Relaxed point defects in Te9Bi7Y8 (P-4m2)

Each is one defect in a periodic cell, named by the atoms that it adds and removes. Nearby atoms may have rearranged, and its site needn't be the most stable one. Unless it was free, the lattice is the bulk crystal's, which may come from another functional.

One interstitial H atom (Bi14HTe18Y16), relaxed in r2SCAN+rVV10 with the lattice free:
49
Lattice="-8.7111 -8.7991 0 8.7111 0 -9.2527 17.4222 -17.5983 -18.5054" pbc="T T T"
Te 15.272 -17.563 -21.97
Te 19.567 -17.61 -21.97
Te 15.198 -21.986 -21.947
Te 19.641 -13.187 -21.947
Y 13.064 -24.327 -21.203
Y 13.064 -19.646 -21.203
Y 17.412 -19.805 -21.095
Y 17.427 -15.369 -21.095
Bi 13.064 -21.986 -18.782
Bi 8.712 -21.986 -18.494
Bi 10.894 -19.79 -18.497
Bi 15.233 -19.79 -18.497
Te 8.708 -17.587 -18.475
Bi 13.064 -17.588 -18.522
Bi 15.238 -15.377 -18.498
Bi 13.064 -13.187 -18.488
Bi 15.238 -10.997 -18.498
Y 6.531 -21.986 -15.879
Y 6.545 -17.59 -15.903
Y 10.871 -17.583 -15.903
Y 10.885 -13.187 -15.879
Te 13.064 -15.409 -15.068
Te 13.064 -10.965 -15.068
Te 8.705 -19.793 -15.032
Te 8.711 -15.381 -15.032
Te 8.711 -10.994 -15.032
Te 13.064 -6.627 -15.02
Te 6.536 -13.187 -12.713
Te 6.561 -8.811 -12.717
Te 10.855 -8.764 -12.717
Y 4.353 -15.37 -11.853
Y 4.353 -11.004 -11.853
Y 8.716 -11.006 -11.842
Y 8.7 -6.57 -11.842
Bi 4.353 -8.787 -9.27
Bi 2.178 -15.377 -9.245
Bi -0.007 -13.187 -9.241
Bi 2.178 -10.997 -9.245
Te -0.003 -8.788 -9.222
Bi 2.183 -6.585 -9.244
Bi 6.522 -6.585 -9.244
H 4.353 -4.388 -7.589
Y -2.21 -13.187 -6.626
Y -2.166 -8.784 -6.65
Y 2.16 -8.791 -6.65
Y 2.204 -4.388 -6.626
Te -0.006 -6.582 -5.779
Te 4.353 -2.149 -5.767
Te 2.17 -4.388 -3.461
